Relaxed surfaces of InSbSe3 (Pnma)

Miller indices refer to the conventional cell with roughly a = 10.0 Å, b = 4.1 Å, c = 14.1 Å. A slab's termination, or an adsorbate's site, needn't be the most stable one. Unless it was free, the lattice is the bulk crystal's, which may come from another functional.

A (001) slab (4 In, 4 Sb and 12 Se atoms), relaxed in r2SCAN+rVV10:
20
Lattice="3.9504 0 0 0 9.5728 0 0 0 26.8092" pbc="T T F"
Se 2.963 6.522 6.894
Sb 0.988 4.999 7.958
Se 0.988 0.208 8.088
In 2.963 8.247 9.039
Se 2.963 3.271 9.653
Se 0.988 6.4 10.123
In 0.988 1.362 10.503
Se 2.963 9.429 11.481
Sb 2.963 4.531 11.955
Se 0.988 2.903 12.803
Se 0.988 7.69 14.006
Sb 2.963 9.317 14.854
Se 2.963 4.642 15.328
In 0.988 6.149 16.306
Se 0.988 1.614 16.686
Se 2.963 8.057 17.157
In 2.963 3.46 17.77
Se 0.988 4.994 18.721
Sb 0.988 0.213 18.852
Se 2.963 1.736 19.915

A (001) slab (8 In, 8 Sb and 24 Se atoms), relaxed in r2SCAN+rVV10 with the first 22 atoms held:
40
Lattice="3.9504 0 0 0 9.5728 0 0 0 40.3165" pbc="T T F"
Se 0.988 2.941 12.886
Se 0.988 7.727 13.924
Sb 2.963 9.33 14.784
Se 2.963 4.763 15.152
In 0.988 6.246 16.18
Se 0.988 1.515 16.462
Se 2.963 8.058 17.101
In 2.963 3.327 17.383
Se 0.988 4.809 18.411
Sb 0.988 0.243 18.779
Se 2.963 1.846 19.639
Se 2.963 6.632 20.677
Sb 0.988 5.03 21.537
Se 0.988 0.023 21.906
In 2.963 8.113 22.934
Se 2.963 3.272 23.215
Se 0.988 6.301 23.855
In 0.988 1.459 24.136
Se 2.963 9.55 25.165
Sb 2.963 4.543 25.533
Se 0.988 2.941 26.393
Se 0.988 7.727 27.431
Se 2.963 6.535 6.923
Sb 0.988 5.022 7.995
Se 0.988 0.23 8.127
In 2.963 8.27 9.066
Se 2.963 3.282 9.681
Se 0.988 6.43 10.155
In 0.988 1.412 10.543
Se 2.963 9.47 11.505
Sb 2.963 4.553 11.995
Sb 2.963 9.34 28.322
Se 2.963 4.684 28.811
In 0.988 6.198 29.774
Se 0.988 1.643 30.161
Se 2.963 8.069 30.635
In 2.963 3.484 31.251
Se 0.988 5.016 32.19
Sb 0.988 0.235 32.321
Se 2.963 1.748 33.393
